Relaxed surfaces of Cs6Te12Pd23Rh (Cm)

Miller indices refer to the conventional cell with roughly a = 26.6 Å, b = 8.7 Å, c = 9.5 Å, beta = 103.5°. A slab's termination, or an adsorbate's site, needn't be the most stable one. Unless it was free, the lattice is the bulk crystal's, which may come from another functional.

A (001) slab (6 Cs, 23 Pd, 1 Rh and 12 Te atoms), relaxed in RPBE with the first 33 atoms held:
42
Lattice="8.9093 0 0 4.4546 13.6372 0 0 0 25.9522" pbc="T T F"
Cs 4.455 0.01 7.524
Cs 8.909 4.557 7.533
Cs 4.455 9.083 7.474
Te 6.659 11.367 9.443
Te 11.16 11.367 9.443
Te 2.212 2.252 9.469
Te 6.697 2.252 9.469
Te 2.25 6.843 9.469
Te 6.659 6.843 9.469
Pd 4.455 2.32 10.817
Pd 2.226 4.547 10.838
Pd 6.683 4.547 10.838
Pd 8.909 6.744 10.805
Pd 6.504 9.135 10.836
Pd 11.315 9.135 10.836
Rh 4.455 11.364 10.839
Pd 6.521 13.598 10.839
Pd 11.297 13.598 10.839
Pd 8.909 2.235 10.909
Pd 4.455 6.851 10.919
Pd 8.909 11.37 10.858
Pd 4.455 0.046 12.502
Pd 8.909 9.037 12.481
Pd 2.262 2.271 12.616
Pd 6.647 2.271 12.616
Pd 4.455 4.531 12.603
Pd 8.909 4.541 12.608
Pd 6.726 6.823 12.61
Pd 11.093 6.823 12.61
Pd 6.622 11.363 12.637
Pd 11.196 11.363 12.637
Pd 4.455 9.202 12.721
Pd 4.455 13.532 12.707
Te 2.292 0.009 14.017
Te 6.617 0.009 14.017
Te 2.228 4.55 14
Te 6.681 4.55 14
Te 6.756 9.08 14.014
Te 11.063 9.08 14.014
Cs 8.909 2.253 15.934
Cs 4.455 6.848 15.933
Cs 8.909 11.367 16.011

A (001) slab with H added as an adsorbate (6 Cs, 1 H, 23 Pd, 1 Rh and 12 Te atoms), relaxed in RPBE with the first 33 atoms held:
43
Lattice="8.9093 0 0 4.4546 13.6372 0 0 0 25.9522" pbc="T T F"
Cs 8.909 11.367 7.448
Cs 8.909 2.252 7.517
Cs 4.455 6.846 7.52
Te 2.293 0.009 9.44
Te 6.617 0.009 9.44
Te 6.757 9.08 9.442
Te 11.062 9.08 9.442
Te 2.23 4.552 9.461
Te 6.68 4.552 9.461
Pd 4.455 9.202 10.732
Pd 4.455 13.532 10.746
Pd 2.262 2.271 10.836
Pd 6.647 2.271 10.836
Pd 4.455 4.531 10.849
Pd 8.909 4.541 10.844
Pd 6.726 6.823 10.842
Pd 11.093 6.823 10.842
Pd 6.622 11.363 10.815
Pd 11.196 11.363 10.815
Pd 4.455 0.046 10.951
Pd 8.909 9.037 10.972
Pd 8.909 2.235 12.544
Pd 4.455 6.851 12.534
Pd 4.455 2.32 12.635
Pd 2.226 4.547 12.614
Pd 6.683 4.547 12.614
Pd 8.909 6.744 12.647
Pd 6.504 9.135 12.617
Pd 11.315 9.135 12.617
Rh 4.455 11.364 12.613
Pd 8.909 11.37 12.594
Pd 6.521 13.598 12.613
Pd 11.297 13.598 12.613
H 4.455 9.696 12.645
Te 2.207 2.253 13.988
Te 6.703 2.253 13.988
Te 2.246 6.833 13.998
Te 6.663 6.833 13.998
Te 6.685 11.382 14.03
Te 11.134 11.382 14.03
Cs 4.455 0.041 15.942
Cs 8.909 4.553 15.931
Cs 4.455 9.092 15.982

A (001) slab with H added as an adsorbate (6 Cs, 1 H, 23 Pd, 1 Rh and 12 Te atoms), relaxed in RPBE with the first 33 atoms held:
43
Lattice="8.9093 0 0 4.4546 13.6372 0 0 0 25.9522" pbc="T T F"
Cs 4.455 0.01 7.524
Cs 8.909 4.557 7.533
Cs 4.455 9.083 7.474
Te 6.659 11.367 9.443
Te 11.16 11.367 9.443
Te 2.212 2.252 9.469
Te 6.697 2.252 9.469
Te 2.25 6.843 9.469
Te 6.659 6.843 9.469
Pd 4.455 2.32 10.817
Pd 2.226 4.547 10.838
Pd 6.683 4.547 10.838
Pd 8.909 6.744 10.805
Pd 6.504 9.135 10.836
Pd 11.315 9.135 10.836
Rh 4.455 11.364 10.839
Pd 6.521 13.598 10.839
Pd 11.297 13.598 10.839
Pd 8.909 2.235 10.909
Pd 4.455 6.851 10.919
Pd 8.909 11.37 10.858
Pd 4.455 0.046 12.502
Pd 8.909 9.037 12.481
Pd 2.262 2.271 12.616
Pd 6.647 2.271 12.616
Pd 4.455 4.531 12.603
Pd 8.909 4.541 12.608
Pd 6.726 6.823 12.61
Pd 11.093 6.823 12.61
Pd 6.622 11.363 12.637
Pd 11.196 11.363 12.637
Pd 4.455 9.202 12.721
Pd 4.455 13.532 12.707
H 4.719 10.97 12.529
Te 2.299 0.025 14.027
Te 6.612 0.016 14.023
Te 2.228 4.55 14
Te 6.682 4.55 14
Te 6.786 9.052 14.039
Te 11.04 9.068 14.032
Cs 8.906 2.258 15.936
Cs 4.45 6.842 15.939
Cs 8.91 11.38 16.019

A (001) slab with H added as an adsorbate (6 Cs, 1 H, 23 Pd, 1 Rh and 12 Te atoms), relaxed in RPBE with the first 33 atoms held:
43
Lattice="8.9093 0 0 4.4546 13.6372 0 0 0 25.9522" pbc="T T F"
Cs 8.909 11.367 7.448
Cs 8.909 2.252 7.517
Cs 4.455 6.846 7.52
Te 2.293 0.009 9.44
Te 6.617 0.009 9.44
Te 6.757 9.08 9.442
Te 11.062 9.08 9.442
Te 2.23 4.552 9.461
Te 6.68 4.552 9.461
Pd 4.455 9.202 10.732
Pd 4.455 13.532 10.746
Pd 2.262 2.271 10.836
Pd 6.647 2.271 10.836
Pd 4.455 4.531 10.849
Pd 8.909 4.541 10.844
Pd 6.726 6.823 10.842
Pd 11.093 6.823 10.842
Pd 6.622 11.363 10.815
Pd 11.196 11.363 10.815
Pd 4.455 0.046 10.951
Pd 8.909 9.037 10.972
Pd 8.909 2.235 12.544
Pd 4.455 6.851 12.534
Pd 4.455 2.32 12.635
Pd 2.226 4.547 12.614
Pd 6.683 4.547 12.614
Pd 8.909 6.744 12.647
Pd 6.504 9.135 12.617
Pd 11.315 9.135 12.617
Rh 4.455 11.364 12.613
Pd 8.909 11.37 12.594
Pd 6.521 13.598 12.613
Pd 11.297 13.598 12.613
H 8.642 0.494 12.485
Te 2.24 2.267 14.012
Te 6.661 2.285 14.024
Te 2.25 6.843 13.989
Te 6.66 6.844 13.989
Te 11.157 11.348 14.026
Te 6.659 11.36 14.02
Cs 8.916 4.569 15.934
Cs 8.906 13.623 15.939
Cs 4.458 9.073 15.989

A (001) slab with H added as an adsorbate (6 Cs, 1 H, 23 Pd, 1 Rh and 12 Te atoms), relaxed in RPBE with the first 33 atoms held:
43
Lattice="8.9093 0 0 4.4546 13.6372 0 0 0 25.9522" pbc="T T F"
Cs 4.455 0.01 7.524
Cs 8.909 4.557 7.533
Cs 4.455 9.083 7.474
Te 6.659 11.367 9.443
Te 11.16 11.367 9.443
Te 2.212 2.252 9.469
Te 6.697 2.252 9.469
Te 2.25 6.843 9.469
Te 6.659 6.843 9.469
Pd 4.455 2.32 10.817
Pd 2.226 4.547 10.838
Pd 6.683 4.547 10.838
Pd 8.909 6.744 10.805
Pd 6.504 9.135 10.836
Pd 11.315 9.135 10.836
Rh 4.455 11.364 10.839
Pd 6.521 13.598 10.839
Pd 11.297 13.598 10.839
Pd 8.909 2.235 10.909
Pd 4.455 6.851 10.919
Pd 8.909 11.37 10.858
Pd 4.455 0.046 12.502
Pd 8.909 9.037 12.481
Pd 2.262 2.271 12.616
Pd 6.647 2.271 12.616
Pd 4.455 4.531 12.603
Pd 8.909 4.541 12.608
Pd 6.726 6.823 12.61
Pd 11.093 6.823 12.61
Pd 6.622 11.363 12.637
Pd 11.196 11.363 12.637
Pd 4.455 9.202 12.721
Pd 4.455 13.532 12.707
H 4.455 2.813 12.565
Te 2.191 4.571 14.027
Te 6.718 4.571 14.027
Te 6.756 9.081 14.014
Te 11.063 9.081 14.014
Te 6.743 13.635 14.026
Te 11.076 13.635 14.026
Cs 8.909 2.23 15.944
Cs 4.455 6.859 15.941
Cs 8.909 11.361 16.015
